Relaxed point defects in ScTiN2 (R-3m)

Each is one defect in a periodic cell, named by the atoms that it adds and removes. Nearby atoms may have rearranged, and its site needn't be the most stable one. Unless it was free, the lattice is the bulk crystal's, which may come from another functional.

Hf in place of one Sc atom (HfN50Sc24Ti25), relaxed in r2SCAN:
100
Lattice="-7.6707 -4.4287 5.0513 0 8.8574 5.0513 -7.6707 4.4287 -5.0513" pbc="T T T"
Ti -9.216 3.537 -2.515
Ti -6.126 3.537 -2.515
Ti -7.671 6.213 -2.515
N -12.271 1.773 -1.333
N -9.205 1.773 -1.332
N -6.136 1.773 -1.332
N -3.07 1.773 -1.333
N -10.738 4.428 -1.332
N -7.671 4.429 -1.331
N -4.604 4.428 -1.332
N -9.203 7.085 -1.332
N -6.138 7.085 -1.332
N -7.671 9.741 -1.333
Sc -12.255 0 0
Sc -9.201 0 0
Sc -6.14 0 0
Sc -3.086 0 0
Hf 0 0 0
Sc -10.736 2.659 0
Sc -7.671 2.658 0.002
Sc -4.606 2.659 0
Sc -1.543 2.673 0
Sc -9.204 5.314 0.002
Sc -6.137 5.314 0.002
Sc -3.07 5.318 0
Sc -7.671 7.968 0
Sc -4.601 7.968 0
Sc -6.128 10.613 0
N -13.811 0.884 1.318
N -10.736 0.885 1.333
N -7.671 0.885 1.334
N -4.605 0.885 1.333
N -1.531 0.884 1.318
N -12.273 3.546 1.333
N -9.205 3.543 1.334
N -6.137 3.543 1.334
N -3.069 3.546 1.333
N -10.74 6.2 1.334
N -7.671 6.2 1.334
N -4.602 6.2 1.334
N -9.207 8.855 1.333
N -6.135 8.855 1.333
N -7.671 11.519 1.318
Ti -10.74 -0.887 2.526
Ti -7.671 -0.893 2.528
Ti -4.602 -0.887 2.526
Ti -12.279 1.768 2.523
Ti -9.207 1.768 2.526
Ti -6.135 1.768 2.526
Ti -3.062 1.768 2.523
Ti -13.809 4.429 2.526
Ti -10.743 4.429 2.526
Ti -7.671 4.429 2.526
Ti -4.599 4.429 2.526
Ti -1.533 4.429 2.526
Ti -12.279 7.089 2.528
Ti -9.207 7.089 2.526
Ti -6.135 7.089 2.526
Ti -3.062 7.089 2.528
Ti -10.74 9.744 2.526
Ti -4.602 9.744 2.526
Ti -7.671 9.75 2.523
N -7.671 -2.661 3.733
N -9.207 0.002 3.719
N -6.135 0.002 3.719
N -10.74 2.657 3.717
N -7.671 2.657 3.718
N -4.602 2.657 3.717
N -12.273 5.312 3.719
N -9.205 5.314 3.718
N -6.137 5.314 3.718
N -3.069 5.312 3.719
N -13.811 7.974 3.733
N -10.736 7.973 3.719
N -7.671 7.972 3.717
N -4.605 7.973 3.719
N -1.531 7.974 3.733
Sc -9.204 3.543 5.049
Sc -6.137 3.543 5.049
Sc -7.671 6.199 5.049
Sc -6.128 -1.756 5.051
Sc -7.671 0.889 5.051
Sc -4.601 0.889 5.051
Sc -3.07 3.54 5.051
Sc -10.736 6.198 5.051
Sc -4.606 6.198 5.051
Sc -1.543 6.185 5.051
N -7.671 -0.883 6.384
N -9.203 1.772 6.383
N -6.138 1.772 6.383
N -10.738 4.43 6.383
N -7.671 4.429 6.383
N -4.604 4.43 6.383
N -12.271 7.085 6.384
N -9.205 7.084 6.383
N -6.136 7.084 6.383
N -3.07 7.085 6.384
Ti -7.671 2.645 7.566
Ti -9.216 5.321 7.566
Ti -6.126 5.321 7.566

Hf in place of one Ti atom (HfN50Sc25Ti24), relaxed in r2SCAN:
100
Lattice="-7.6707 -4.4287 5.0513 0 8.8574 5.0513 -7.6707 4.4287 -5.0513" pbc="T T T"
Ti -9.206 3.542 -2.53
Ti -6.135 3.542 -2.53
Ti -7.671 6.202 -2.53
N -12.278 1.769 -1.334
N -9.207 1.771 -1.335
N -6.134 1.771 -1.335
N -3.064 1.769 -1.334
N -10.741 4.427 -1.335
N -7.671 4.429 -1.337
N -4.601 4.427 -1.335
N -9.204 7.088 -1.335
N -6.137 7.088 -1.335
N -7.671 9.748 -1.334
Sc -12.274 0 0
Sc -9.205 0 0
Sc -6.136 0 0
Sc -3.068 0 0
Sc 0 0 0
Sc -7.671 2.642 -0.025
Sc -10.746 2.653 -0.008
Sc -4.595 2.653 -0.008
Sc -1.534 2.657 0
Sc -9.218 5.322 -0.025
Sc -6.124 5.322 -0.025
Sc -3.068 5.314 0
Sc -7.671 7.98 -0.008
Sc -4.603 7.972 0
Sc -6.137 10.629 0
N -13.809 0.885 1.331
N -10.74 0.884 1.331
N -7.671 0.879 1.332
N -4.601 0.884 1.331
N -1.532 0.885 1.331
N -12.275 3.543 1.331
N -9.232 3.527 1.307
N -6.109 3.527 1.307
N -3.066 3.543 1.331
N -10.745 6.204 1.332
N -7.671 6.232 1.307
N -4.596 6.204 1.332
N -9.206 8.859 1.331
N -6.136 8.859 1.331
N -7.671 11.517 1.331
Ti -10.742 -0.891 2.526
Ti -7.671 -0.885 2.527
Ti -4.599 -0.891 2.526
Ti -9.225 1.736 2.526
Ti -6.116 1.736 2.526
Ti -12.272 1.772 2.525
Ti -3.069 1.772 2.525
Ti -13.813 4.429 2.526
Ti -10.78 4.429 2.526
Hf -7.671 4.429 2.526
Ti -4.561 4.429 2.526
Ti -1.528 4.429 2.526
Ti -12.272 7.086 2.527
Ti -9.225 7.122 2.526
Ti -6.116 7.122 2.526
Ti -3.069 7.086 2.527
Ti -10.742 9.748 2.526
Ti -7.671 9.742 2.525
Ti -4.599 9.748 2.526
N -7.671 -2.659 3.72
N -9.206 -0.002 3.72
N -6.136 -0.002 3.72
N -7.671 2.626 3.745
N -10.745 2.654 3.72
N -4.596 2.654 3.72
N -12.275 5.315 3.72
N -9.232 5.33 3.745
N -6.109 5.33 3.745
N -3.066 5.315 3.72
N -13.809 7.973 3.72
N -10.74 7.973 3.72
N -7.671 7.979 3.72
N -4.601 7.973 3.72
N -1.532 7.973 3.72
Sc -6.137 -1.772 5.051
Sc -7.671 0.878 5.06
Sc -4.603 0.885 5.051
Sc -9.218 3.536 5.076
Sc -6.124 3.536 5.076
Sc -3.068 3.543 5.051
Sc -10.746 6.204 5.06
Sc -7.671 6.215 5.076
Sc -4.595 6.204 5.06
Sc -1.534 6.201 5.051
N -7.671 -0.891 6.385
N -9.204 1.769 6.386
N -6.137 1.769 6.386
N -10.741 4.43 6.386
N -7.671 4.429 6.388
N -4.601 4.43 6.386
N -12.278 7.089 6.385
N -9.207 7.086 6.386
N -6.134 7.086 6.386
N -3.064 7.089 6.385
Ti -7.671 2.656 7.582
Ti -9.206 5.315 7.582
Ti -6.135 5.315 7.582

Hf in place of one N atom (HfN49Sc25Ti25), relaxed in r2SCAN:
100
Lattice="-7.6707 -4.4287 5.0513 0 8.8574 5.0513 -7.6707 4.4287 -5.0513" pbc="T T T"
Sc -7.671 4.429 -5.023
Ti -9.226 3.531 -2.534
Ti -6.115 3.531 -2.534
Ti -7.671 6.225 -2.534
N -9.239 1.673 -1.36
N -6.102 1.673 -1.36
N -10.841 4.448 -1.36
N -4.5 4.448 -1.36
N -9.273 7.165 -1.36
N -6.069 7.165 -1.36
N -12.266 1.776 -1.341
N -3.076 1.776 -1.341
N -7.671 9.735 -1.341
Hf -7.671 4.429 -0.331
Sc -12.28 0.006 -0.003
Sc -3.062 0.006 -0.003
Sc -7.671 2.196 0.008
Sc -13.806 2.649 -0.003
Sc -1.536 2.649 -0.003
Sc -10.707 2.676 -0.026
Sc -4.635 2.676 -0.026
Sc -9.605 5.545 0.008
Sc -5.737 5.545 0.008
Sc -7.671 7.934 -0.026
Sc -9.197 10.632 -0.003
Sc -6.145 10.632 -0.003
N -9.155 3.572 1.25
N -6.186 3.572 1.25
N -7.671 6.143 1.25
N -13.798 0.891 1.329
N -10.73 0.888 1.312
N -4.612 0.888 1.312
N -1.543 0.891 1.329
N -12.266 3.55 1.312
N -3.075 3.55 1.312
N -9.208 8.848 1.312
N -6.134 8.848 1.312
N -7.671 11.504 1.329
N -7.671 0.736 1.374
N -10.869 6.275 1.374
N -4.473 6.275 1.374
Ti -10.759 -0.888 2.523
Ti -7.671 -0.901 2.535
Ti -4.582 -0.888 2.523
Ti -12.228 1.798 2.482
Ti -9.206 1.772 2.518
Ti -6.135 1.772 2.518
Ti -3.114 1.798 2.482
Ti -13.82 4.412 2.523
Ti -10.739 4.428 2.518
Ti -7.671 4.429 2.536
Ti -4.602 4.428 2.518
Ti -1.522 4.412 2.523
Ti -12.286 7.093 2.535
Ti -9.204 7.087 2.518
Ti -6.137 7.087 2.518
Ti -3.055 7.093 2.535
Ti -7.671 9.69 2.482
Ti -10.731 9.762 2.523
Ti -4.61 9.762 2.523
N -7.671 -2.674 3.728
N -9.183 -0.011 3.711
N -6.158 -0.011 3.711
N -10.707 2.676 3.696
N -7.671 2.652 3.704
N -4.634 2.676 3.696
N -12.272 5.339 3.711
N -9.21 5.317 3.704
N -6.132 5.317 3.704
N -3.07 5.339 3.711
N -7.671 7.935 3.696
N -13.822 7.98 3.728
N -10.76 7.958 3.711
N -4.582 7.958 3.711
N -1.519 7.98 3.728
Sc -10.644 0.898 5.032
Sc -7.671 0.893 5.045
Sc -4.698 0.898 5.032
Sc -12.215 3.62 5.032
Sc -9.184 3.555 5.04
Sc -6.157 3.555 5.04
Sc -3.126 3.62 5.032
Sc -10.733 6.197 5.045
Sc -7.671 6.177 5.04
Sc -4.608 6.197 5.045
Sc -9.242 8.769 5.032
Sc -6.099 8.769 5.032
N -7.671 -0.868 6.375
N -9.181 1.789 6.386
N -6.16 1.789 6.386
N -10.712 4.44 6.386
N -7.671 4.429 6.383
N -4.629 4.44 6.386
N -12.257 7.077 6.375
N -9.201 7.057 6.386
N -6.14 7.057 6.386
N -3.084 7.077 6.375
Ti -7.671 2.671 7.576
Ti -9.193 5.308 7.576
Ti -6.148 5.308 7.576

Bi in place of one Sc atom (BiN50Sc24Ti25), relaxed in r2SCAN:
100
Lattice="-7.6707 -4.4287 5.0513 0 8.8574 5.0513 -7.6707 4.4287 -5.0513" pbc="T T T"
Ti -9.24 3.522 -2.473
Ti -6.101 3.522 -2.473
Ti -7.671 6.241 -2.473
N -12.279 1.768 -1.33
N -9.211 1.771 -1.32
N -6.13 1.771 -1.32
N -3.062 1.768 -1.33
N -10.743 4.424 -1.32
N -7.671 4.429 -1.322
N -4.599 4.424 -1.32
N -9.203 7.092 -1.32
N -6.139 7.092 -1.32
N -7.671 9.75 -1.33
Sc -12.237 0 0
Sc -9.205 0 0
Sc -6.137 0 0
Sc -3.104 0 0
Bi 0 0 0
Sc -10.742 2.656 0.012
Sc -7.671 2.657 0.009
Sc -4.6 2.656 0.012
Sc -1.552 2.688 0
Sc -9.205 5.315 0.009
Sc -6.136 5.315 0.009
Sc -3.068 5.315 0
Sc -7.671 7.975 0.012
Sc -4.602 7.971 0
Sc -6.119 10.598 0
N -10.736 0.89 1.334
N -7.671 0.891 1.327
N -4.605 0.89 1.334
N -12.268 3.543 1.334
N -9.201 3.545 1.337
N -6.141 3.545 1.337
N -3.073 3.543 1.334
N -10.735 6.198 1.327
N -7.671 6.195 1.337
N -4.607 6.198 1.327
N -9.202 8.853 1.334
N -6.139 8.853 1.334
N -13.735 0.927 1.414
N -1.606 0.927 1.414
N -7.671 11.431 1.414
Ti -10.74 -0.887 2.526
Ti -4.602 -0.887 2.526
Ti -7.671 -0.848 2.504
Ti -12.241 1.79 2.547
Ti -9.205 1.771 2.526
Ti -6.136 1.771 2.526
Ti -3.101 1.79 2.547
Ti -13.809 4.429 2.526
Ti -10.739 4.429 2.526
Ti -7.671 4.429 2.526
Ti -4.602 4.429 2.526
Ti -1.533 4.429 2.526
Ti -12.241 7.067 2.504
Ti -9.205 7.086 2.526
Ti -6.136 7.086 2.526
Ti -3.101 7.067 2.504
Ti -10.74 9.744 2.526
Ti -7.671 9.706 2.547
Ti -4.602 9.744 2.526
N -7.671 -2.574 3.638
N -13.735 7.93 3.638
N -1.606 7.93 3.638
N -9.202 0.004 3.717
N -6.139 0.004 3.717
N -10.735 2.66 3.725
N -7.671 2.662 3.715
N -4.607 2.66 3.725
N -12.268 5.314 3.717
N -9.201 5.312 3.715
N -6.141 5.312 3.715
N -3.073 5.314 3.717
N -10.736 7.967 3.717
N -7.671 7.967 3.725
N -4.605 7.967 3.717
Sc -7.671 0.883 5.04
Sc -9.205 3.543 5.042
Sc -6.136 3.543 5.042
Sc -10.742 6.202 5.04
Sc -7.671 6.2 5.042
Sc -4.6 6.202 5.04
Sc -6.119 -1.741 5.051
Sc -4.602 0.886 5.051
Sc -3.068 3.543 5.051
Sc -1.552 6.169 5.051
N -7.671 -0.893 6.381
N -9.203 1.766 6.371
N -6.139 1.766 6.371
N -10.743 4.434 6.371
N -7.671 4.429 6.374
N -4.599 4.434 6.371
N -12.279 7.089 6.381
N -9.211 7.087 6.371
N -6.13 7.087 6.371
N -3.062 7.089 6.381
Ti -7.671 2.616 7.525
Ti -9.24 5.335 7.525
Ti -6.101 5.335 7.525

Bi in place of one Ti atom (BiN50Sc25Ti24), relaxed in r2SCAN:
100
Lattice="-7.6707 -4.4287 5.0513 0 8.8574 5.0513 -7.6707 4.4287 -5.0513" pbc="T T T"
Ti -9.205 3.543 -2.526
Ti -6.136 3.543 -2.526
Ti -7.671 6.201 -2.526
N -12.287 1.764 -1.338
N -9.208 1.771 -1.334
N -6.134 1.771 -1.334
N -3.055 1.764 -1.338
N -10.741 4.426 -1.334
N -7.671 4.429 -1.316
N -4.601 4.426 -1.334
N -9.204 7.089 -1.334
N -6.138 7.089 -1.334
N -7.671 9.759 -1.338
Sc -12.284 0 0
Sc -9.209 0 0
Sc -6.132 0 0
Sc -3.057 0 0
Sc 0 0 0
Sc -10.776 2.636 -0.031
Sc -7.671 2.627 -0.035
Sc -4.566 2.636 -0.031
Sc -1.529 2.648 0
Sc -9.231 5.33 -0.035
Sc -6.11 5.33 -0.035
Sc -3.066 5.311 0
Sc -7.671 8.014 -0.031
Sc -4.605 7.976 0
Sc -6.142 10.638 0
N -13.816 0.881 1.334
N -10.752 0.874 1.331
N -7.671 0.875 1.332
N -4.59 0.874 1.331
N -1.526 0.881 1.334
N -12.29 3.538 1.331
N -9.33 3.471 1.264
N -6.011 3.471 1.264
N -3.051 3.538 1.331
N -10.748 6.205 1.332
N -4.594 6.205 1.332
N -7.671 6.345 1.264
N -9.209 8.875 1.331
N -6.133 8.875 1.331
N -7.671 11.524 1.334
Ti -10.743 -0.893 2.526
Ti -7.671 -0.891 2.528
Ti -4.598 -0.893 2.526
Ti -9.247 1.699 2.526
Ti -6.095 1.699 2.526
Ti -12.277 1.769 2.523
Ti -3.064 1.769 2.523
Ti -13.815 4.429 2.526
Ti -10.823 4.429 2.526
Bi -7.671 4.429 2.526
Ti -4.518 4.429 2.526
Ti -1.526 4.429 2.526
Ti -12.277 7.088 2.528
Ti -3.064 7.088 2.528
Ti -9.247 7.159 2.526
Ti -6.095 7.159 2.526
Ti -7.671 9.748 2.523
Ti -10.743 9.75 2.526
Ti -4.598 9.75 2.526
N -7.671 -2.667 3.717
N -9.209 -0.017 3.72
N -6.133 -0.017 3.72
N -10.748 2.652 3.719
N -4.594 2.652 3.719
N -12.29 5.32 3.72
N -3.051 5.32 3.72
N -13.816 7.977 3.717
N -10.752 7.984 3.72
N -7.671 7.982 3.719
N -4.59 7.984 3.72
N -1.526 7.977 3.717
N -7.671 2.512 3.788
N -9.33 5.387 3.788
N -6.011 5.387 3.788
Sc -6.142 -1.781 5.051
Sc -7.671 0.843 5.083
Sc -4.605 0.882 5.051
Sc -9.231 3.528 5.087
Sc -6.11 3.528 5.087
Sc -3.066 3.547 5.051
Sc -10.776 6.221 5.083
Sc -7.671 6.231 5.087
Sc -4.566 6.221 5.083
Sc -1.529 6.21 5.051
N -7.671 -0.901 6.389
N -9.204 1.769 6.385
N -6.138 1.769 6.385
N -10.741 4.431 6.385
N -7.671 4.429 6.367
N -4.601 4.431 6.385
N -12.287 7.094 6.389
N -9.208 7.086 6.385
N -6.134 7.086 6.385
N -3.055 7.094 6.389
Ti -7.671 2.657 7.578
Ti -9.205 5.315 7.578
Ti -6.136 5.315 7.578

Bi in place of one N atom (BiN49Sc25Ti25), relaxed in r2SCAN:
100
Lattice="-7.6707 -4.4287 5.0513 0 8.8574 5.0513 -7.6707 4.4287 -5.0513" pbc="T T T"
Sc -7.671 4.429 -4.978
Ti -9.524 3.359 -2.616
Ti -5.818 3.359 -2.616
Ti -7.671 6.568 -2.616
Bi -7.671 4.429 -1.415
N -9.251 1.728 -1.341
N -6.091 1.728 -1.341
N -12.292 1.761 -1.34
N -3.05 1.761 -1.34
N -10.799 4.41 -1.341
N -4.542 4.41 -1.341
N -9.219 7.147 -1.341
N -6.122 7.147 -1.341
N -7.671 9.764 -1.34
Sc -10.747 2.653 0.004
Sc -4.594 2.653 0.004
Sc -7.671 7.981 0.004
Sc -7.671 2.478 0.193
Sc -9.36 5.404 0.193
Sc -5.982 5.404 0.193
N -13.743 0.923 1.292
N -10.728 0.884 1.332
N -4.613 0.884 1.332
N -1.598 0.923 1.292
N -12.269 3.553 1.332
N -3.072 3.553 1.332
N -9.212 8.849 1.332
N -6.13 8.849 1.332
N -7.671 11.441 1.292
N -7.671 0.808 1.379
N -9.225 3.532 1.369
N -6.117 3.532 1.369
N -10.807 6.239 1.379
N -7.671 6.223 1.369
N -4.535 6.239 1.379
Ti -10.666 -0.892 2.52
Ti -7.671 -0.886 2.524
Ti -4.676 -0.892 2.52
Ti -12.282 1.766 2.501
Ti -9.238 1.771 2.549
Ti -6.103 1.771 2.549
Ti -3.06 1.766 2.501
Ti -10.756 4.4 2.549
Ti -4.586 4.4 2.549
Ti -13.776 4.495 2.52
Ti -1.566 4.495 2.52
Ti -12.273 7.086 2.524
Ti -9.188 7.115 2.549
Ti -6.153 7.115 2.549
Ti -3.068 7.086 2.524
Ti -10.781 9.682 2.52
Ti -4.561 9.682 2.52
Ti -7.671 9.753 2.501
Ti -7.671 4.429 2.555
N -7.671 -2.673 3.731
N -9.2 0.004 3.719
N -6.142 0.004 3.719
N -10.737 2.659 3.729
N -7.671 2.674 3.718
N -4.605 2.659 3.729
N -12.268 5.317 3.719
N -9.19 5.306 3.718
N -6.151 5.306 3.718
N -3.074 5.317 3.719
N -13.821 7.98 3.731
N -10.739 7.965 3.719
N -7.671 7.969 3.729
N -4.603 7.965 3.719
N -1.52 7.98 3.731
Sc -9.216 -1.765 5.025
Sc -6.126 -1.765 5.025
Sc -10.716 0.888 5.037
Sc -7.671 0.917 5.03
Sc -4.626 0.888 5.037
Sc -12.26 3.562 5.037
Sc -3.081 3.562 5.037
Sc -13.807 6.188 5.025
Sc -10.712 6.185 5.03
Sc -4.629 6.185 5.03
Sc -1.534 6.188 5.025
Sc -9.215 8.836 5.037
Sc -6.127 8.836 5.037
Sc -12.263 8.864 5.025
Sc -3.079 8.864 5.025
Sc -9.201 3.545 5.067
Sc -6.141 3.545 5.067
Sc -7.671 6.195 5.067
N -7.671 -0.78 6.298
N -12.181 7.033 6.298
N -3.16 7.033 6.298
N -9.201 1.794 6.381
N -6.141 1.794 6.381
N -10.718 4.421 6.381
N -7.671 4.429 6.39
N -4.624 4.421 6.381
N -9.188 7.071 6.381
N -6.153 7.071 6.381
Ti -7.671 2.677 7.588
Ti -9.188 5.304 7.588
Ti -6.154 5.304 7.588

Al in place of one Sc atom (AlN50Sc24Ti25), relaxed in r2SCAN:
100
Lattice="-7.6707 -4.4287 5.0513 0 8.8574 5.0513 -7.6707 4.4287 -5.0513" pbc="T T T"
Ti -9.195 3.548 -2.534
Ti -6.146 3.548 -2.534
Ti -7.671 6.189 -2.534
N -12.276 1.77 -1.331
N -9.201 1.773 -1.341
N -6.141 1.773 -1.341
N -3.066 1.77 -1.331
N -10.735 4.431 -1.341
N -7.671 4.429 -1.333
N -4.606 4.431 -1.341
N -9.205 7.082 -1.341
N -6.136 7.082 -1.341
N -7.671 9.746 -1.331
Sc -12.291 0 0
Sc -9.209 0 0
Sc -6.133 0 0
Sc -3.05 0 0
Al 0 0 0
Sc -1.525 2.641 0
Sc -10.741 2.656 -0.003
Sc -7.671 2.655 -0.002
Sc -4.601 2.656 -0.003
Sc -9.207 5.316 -0.002
Sc -6.134 5.316 -0.002
Sc -3.066 5.311 0
Sc -7.671 7.974 -0.003
Sc -4.604 7.975 0
Sc -6.146 10.645 0
N -13.885 0.841 1.273
N -1.456 0.841 1.273
N -10.747 0.887 1.33
N -7.671 0.878 1.335
N -4.595 0.887 1.33
N -12.276 3.535 1.33
N -9.204 3.544 1.332
N -6.138 3.544 1.332
N -3.065 3.535 1.33
N -10.746 6.204 1.335
N -7.671 6.199 1.332
N -4.596 6.204 1.335
N -9.2 8.864 1.33
N -6.142 8.864 1.33
N -7.671 11.605 1.273
Ti -10.741 -0.89 2.526
Ti -7.671 -0.865 2.522
Ti -4.6 -0.89 2.526
Ti -12.255 1.782 2.529
Ti -9.206 1.769 2.526
Ti -6.135 1.769 2.526
Ti -3.086 1.782 2.529
Ti -13.812 4.429 2.526
Ti -10.742 4.429 2.526
Ti -7.671 4.429 2.526
Ti -4.6 4.429 2.526
Ti -1.53 4.429 2.526
Ti -12.255 7.076 2.522
Ti -9.206 7.088 2.526
Ti -6.135 7.088 2.526
Ti -3.086 7.076 2.522
Ti -10.741 9.747 2.526
Ti -7.671 9.723 2.529
Ti -4.6 9.747 2.526
N -9.2 -0.006 3.721
N -6.142 -0.006 3.721
N -10.746 2.653 3.717
N -7.671 2.658 3.719
N -4.596 2.653 3.717
N -12.276 5.322 3.721
N -9.204 5.314 3.719
N -6.138 5.314 3.719
N -3.065 5.322 3.721
N -10.747 7.97 3.721
N -7.671 7.979 3.717
N -4.595 7.97 3.721
N -7.671 -2.747 3.779
N -13.885 8.017 3.779
N -1.456 8.017 3.779
Sc -6.146 -1.787 5.051
Sc -7.671 0.884 5.054
Sc -4.604 0.883 5.051
Sc -9.207 3.542 5.053
Sc -6.134 3.542 5.053
Sc -3.066 3.546 5.051
Sc -10.741 6.201 5.054
Sc -7.671 6.203 5.053
Sc -4.601 6.201 5.054
Sc -1.525 6.216 5.051
N -7.671 -0.889 6.382
N -9.205 1.776 6.392
N -6.136 1.776 6.392
N -10.735 4.426 6.392
N -7.671 4.429 6.384
N -4.606 4.426 6.392
N -12.276 7.087 6.382
N -9.201 7.084 6.392
N -6.141 7.084 6.392
N -3.066 7.087 6.382
Ti -7.671 2.668 7.585
Ti -9.195 5.309 7.585
Ti -6.146 5.309 7.585

Al in place of one Ti atom (AlN50Sc25Ti24), relaxed in r2SCAN:
100
Lattice="-7.6707 -4.4287 5.0513 0 8.8574 5.0513 -7.6707 4.4287 -5.0513" pbc="T T T"
Ti -9.206 3.542 -2.522
Ti -6.135 3.542 -2.522
Ti -7.671 6.202 -2.522
N -12.272 1.772 -1.329
N -9.204 1.775 -1.328
N -6.137 1.775 -1.328
N -3.07 1.772 -1.329
N -10.735 4.427 -1.328
N -7.671 4.429 -1.327
N -4.606 4.427 -1.328
N -9.202 7.083 -1.328
N -6.14 7.083 -1.328
N -7.671 9.741 -1.329
Sc -12.273 0 0
Sc -9.205 0 0
Sc -6.137 0 0
Sc -3.069 0 0
Sc 0 0 0
Sc -10.738 2.658 -0.002
Sc -7.671 2.658 0.009
Sc -4.603 2.658 -0.002
Sc -1.534 2.658 0
Sc -9.204 5.314 0.009
Sc -6.137 5.314 0.009
Sc -3.068 5.315 0
Sc -7.671 7.971 -0.002
Sc -4.602 7.971 0
Sc -6.136 10.628 0
N -13.809 0.885 1.333
N -10.737 0.892 1.333
N -7.671 0.883 1.333
N -4.605 0.892 1.333
N -1.532 0.885 1.333
N -12.266 3.542 1.333
N -3.075 3.542 1.333
N -10.741 6.202 1.333
N -4.6 6.202 1.333
N -9.201 8.852 1.333
N -6.141 8.852 1.333
N -7.671 11.517 1.333
N -9.18 3.558 1.362
N -6.162 3.558 1.362
N -7.671 6.171 1.362
Ti -10.743 -0.893 2.526
Ti -7.671 -0.88 2.526
Ti -4.598 -0.893 2.526
Ti -12.268 1.775 2.525
Ti -9.21 1.763 2.526
Ti -6.131 1.763 2.526
Ti -3.074 1.775 2.525
Ti -13.815 4.429 2.526
Ti -10.749 4.429 2.526
Al -7.671 4.429 2.526
Ti -4.592 4.429 2.526
Ti -1.526 4.429 2.526
Ti -12.268 7.083 2.526
Ti -9.21 7.095 2.526
Ti -6.131 7.095 2.526
Ti -3.074 7.083 2.526
Ti -7.671 9.737 2.525
Ti -10.743 9.75 2.526
Ti -4.598 9.75 2.526
N -7.671 -2.66 3.718
N -9.201 0.005 3.718
N -6.141 0.005 3.718
N -10.741 2.656 3.719
N -7.671 2.686 3.69
N -4.6 2.656 3.719
N -12.266 5.316 3.718
N -9.18 5.3 3.69
N -6.162 5.3 3.69
N -3.075 5.316 3.718
N -13.809 7.973 3.718
N -10.737 7.965 3.718
N -7.671 7.974 3.719
N -4.605 7.965 3.718
N -1.532 7.973 3.718
Sc -9.204 3.543 5.042
Sc -6.137 3.543 5.042
Sc -7.671 6.199 5.042
Sc -6.136 -1.771 5.051
Sc -7.671 0.887 5.054
Sc -4.602 0.886 5.051
Sc -3.068 3.543 5.051
Sc -10.738 6.2 5.054
Sc -4.603 6.2 5.054
Sc -1.534 6.2 5.051
N -7.671 -0.884 6.381
N -9.202 1.774 6.379
N -6.14 1.774 6.379
N -10.735 4.43 6.379
N -7.671 4.429 6.378
N -4.606 4.43 6.379
N -12.272 7.085 6.381
N -9.204 7.082 6.379
N -6.137 7.082 6.379
N -3.07 7.085 6.381
Ti -7.671 2.655 7.574
Ti -9.206 5.315 7.574
Ti -6.135 5.315 7.574

Al in place of one N atom (AlN49Sc25Ti25), relaxed in r2SCAN:
100
Lattice="-7.6707 -4.4287 5.0513 0 8.8574 5.0513 -7.6707 4.4287 -5.0513" pbc="T T T"
Sc -7.671 4.429 -5.032
Ti -9.349 3.46 -2.628
Ti -5.993 3.46 -2.628
Ti -7.671 6.366 -2.628
N -9.225 1.73 -1.337
N -6.117 1.73 -1.337
N -12.267 1.775 -1.341
N -3.074 1.775 -1.341
N -10.785 4.432 -1.337
Al -7.671 4.429 -1.321
N -4.556 4.432 -1.337
N -9.231 7.124 -1.337
N -6.11 7.124 -1.337
N -7.671 9.736 -1.341
Sc -10.723 2.666 -0.007
Sc -4.618 2.666 -0.007
Sc -7.671 7.954 -0.007
Sc -7.671 2.508 0.129
Sc -9.334 5.389 0.129
Sc -6.008 5.389 0.129
N -13.779 0.902 1.294
N -10.735 0.89 1.332
N -4.606 0.89 1.332
N -1.563 0.902 1.294
N -12.268 3.544 1.332
N -3.073 3.544 1.332
N -9.203 8.852 1.332
N -6.138 8.852 1.332
N -7.671 11.482 1.294
N -7.671 0.83 1.366
N -9.224 3.532 1.37
N -6.118 3.532 1.37
N -10.788 6.228 1.366
N -7.671 6.222 1.37
N -4.554 6.228 1.366
Ti -10.732 -0.886 2.53
Ti -7.671 -0.886 2.525
Ti -4.61 -0.886 2.53
Ti -12.279 1.768 2.52
Ti -9.224 1.782 2.538
Ti -6.117 1.782 2.538
Ti -3.063 1.768 2.52
Ti -13.803 4.435 2.53
Ti -10.74 4.407 2.538
Ti -7.671 4.429 2.531
Ti -4.602 4.407 2.538
Ti -1.538 4.435 2.53
Ti -12.274 7.086 2.525
Ti -9.186 7.097 2.538
Ti -6.155 7.097 2.538
Ti -3.068 7.086 2.525
Ti -10.743 9.737 2.53
Ti -7.671 9.75 2.52
Ti -4.599 9.737 2.53
N -7.671 -2.661 3.718
N -9.199 0 3.718
N -6.142 0 3.718
N -10.74 2.657 3.728
N -7.671 2.662 3.724
N -4.602 2.657 3.728
N -12.271 5.32 3.718
N -9.201 5.312 3.724
N -6.141 5.312 3.724
N -3.071 5.32 3.718
N -13.811 7.974 3.718
N -10.742 7.967 3.718
N -7.671 7.973 3.728
N -4.599 7.967 3.718
N -1.531 7.974 3.718
Sc -9.217 -1.773 5.034
Sc -6.124 -1.773 5.034
Sc -10.718 0.886 5.044
Sc -7.671 0.898 5.046
Sc -4.623 0.886 5.044
Sc -12.262 3.561 5.044
Sc -3.079 3.561 5.044
Sc -13.815 6.19 5.034
Sc -10.729 6.194 5.046
Sc -4.613 6.194 5.046
Sc -1.527 6.19 5.034
Sc -9.215 8.839 5.044
Sc -6.127 8.839 5.044
Sc -12.268 8.869 5.034
Sc -3.073 8.869 5.034
Sc -9.198 3.547 5.057
Sc -6.143 3.547 5.057
Sc -7.671 6.193 5.057
N -7.671 -0.83 6.344
N -12.225 7.058 6.344
N -3.116 7.058 6.344
N -9.203 1.782 6.385
N -6.138 1.782 6.385
N -10.729 4.425 6.385
N -7.671 4.429 6.385
N -4.613 4.425 6.385
N -9.196 7.079 6.385
N -6.145 7.079 6.385
Ti -7.671 2.674 7.577
Ti -9.19 5.306 7.577
Ti -6.151 5.306 7.577
